Relaxed crystal structures

ErPdSn (Pnma), relaxed in PBE:
{"group": "Pnma", "cell": {"a": 7.151, "b": 4.632, "c": 7.949}, "sites": [["Er", "4c", 0.009, 0.25, 0.7066], ["Pd", "4c", 0.7934, 0.25, 0.0832], ["Sn", "4c", 0.1958, 0.25, 0.0879]]}

Er3Cu4Sn4 (Immm), relaxed in PBE:
{"group": "Immm", "cell": {"a": 14.646, "b": 6.948, "c": 4.448}, "sites": [["Er", "2d", 0.5, 0, 0.5], ["Er", "4e", 0.1308, 0, 0], ["Cu", "8n", 0.3288, 0.1889, 0], ["Sn", "4f", 0.2162, 0.5, 0], ["Sn", "4h", 0, 0.2037, 0.5]]}

Er3Pd4Sn4 (Immm), relaxed in PBE:
{"group": "Immm", "cell": {"a": 14.698, "b": 7.376, "c": 4.402}, "sites": [["Er", "2d", 0.5, 0, 0.5], ["Er", "4e", 0.1306, 0, 0], ["Pd", "8n", 0.3219, 0.2041, 0], ["Sn", "4f", 0.2123, 0.5, 0], ["Sn", "4h", 0, 0.1977, 0.5]]}

ErRhSn (P-62m), relaxed in PBE:
{"group": "P-62m", "cell": {"a": 7.568, "c": 3.785}, "sites": [["Er", "3f", 0.5956, 0, 0], ["Sn", "3g", 0.2636, 0, 0.5], ["Rh", "2d", "1/3", "2/3", 0.5], ["Rh", "1a", 0, 0, 0]]}

Er4Rh7Sn6 (Im-3m), relaxed in PBE:
{"group": "Im-3m", "cell": {"a": 8.745}, "sites": [["Er", "8c", 0.25, 0.25, 0.25], ["Rh", "2a", 0, 0, 0], ["Rh", "12d", 0.25, 0, 0.5], ["Sn", "12e", 0.3152, 0, 0]]}

ErNiSn (P-62m), relaxed in PBE:
{"group": "P-62m", "cell": {"a": 7.268, "c": 3.885}, "sites": [["Er", "3f", 0.5933, 0, 0], ["Sn", "3g", 0.258, 0, 0.5], ["Ni", "2d", "1/3", "2/3", 0.5], ["Ni", "1a", 0, 0, 0]]}

ErIrSn (P-62m), relaxed in PBE:
{"group": "P-62m", "cell": {"a": 7.528, "c": 3.848}, "sites": [["Er", "3f", 0.5962, 0, 0], ["Sn", "3g", 0.2632, 0, 0.5], ["Ir", "2d", "1/3", "2/3", 0.5], ["Ir", "1a", 0, 0, 0]]}

ErRuSn (P-62m), relaxed in PBE:
{"group": "P-62m", "cell": {"a": 7.606, "c": 3.733}, "sites": [["Er", "3f", 0.5987, 0, 0], ["Sn", "3g", 0.2657, 0, 0.5], ["Ru", "2d", "1/3", "2/3", 0.5], ["Ru", "1a", 0, 0, 0]]}

ErRuSn (Imm2), relaxed in PBE:
{"group": "Imm2", "cell": {"a": 7.64, "b": 12.958, "c": 7.575}, "sites": [["Er", "4c", 0.2484, 0, 0], ["Er", "8e", 0.2437, 0.2012, 0.4015], ["Ru", "4c", 0.2239, 0, 0.6023], ["Ru", "4d", 0, 0.1679, 0.1015], ["Ru", "4d", 0, 0.3395, 0.5992], ["Sn", "2a", 0, 0, 0.3269], ["Sn", "2b", 0, 0.5, 0.8519], ["Sn", "4d", 0, 0.1397, 0.7377], ["Sn", "4d", 0, 0.3743, 0.2247]]}

ErCoSn (Pnma), relaxed in PBE:
{"group": "Pnma", "cell": {"a": 6.916, "b": 4.408, "c": 7.735}, "sites": [["Er", "4c", 1.019, 0.25, 0.6901], ["Co", "4c", 0.7766, 0.25, 0.1002], ["Sn", "4c", 0.1725, 0.25, 0.0758]]}

ErRuSn (Pnma), relaxed in PBE:
{"group": "Pnma", "cell": {"a": 6.915, "b": 4.495, "c": 8.096}, "sites": [["Er", "4c", 0.0256, 0.25, 0.6837], ["Ru", "4c", 0.7615, 0.25, 0.1112], ["Sn", "4c", 0.1603, 0.25, 0.0683]]}

ErRuSn (Pnma), relaxed in PBE:
{"group": "Pnma", "cell": {"a": 7.295, "b": 4.749, "c": 7.401}, "sites": [["Er", "4c", 0.0236, 0.25, 0.6998], ["Ru", "4c", 0.8445, 0.25, 0.0533], ["Sn", "4c", 0.2077, 0.25, 0.1094]]}
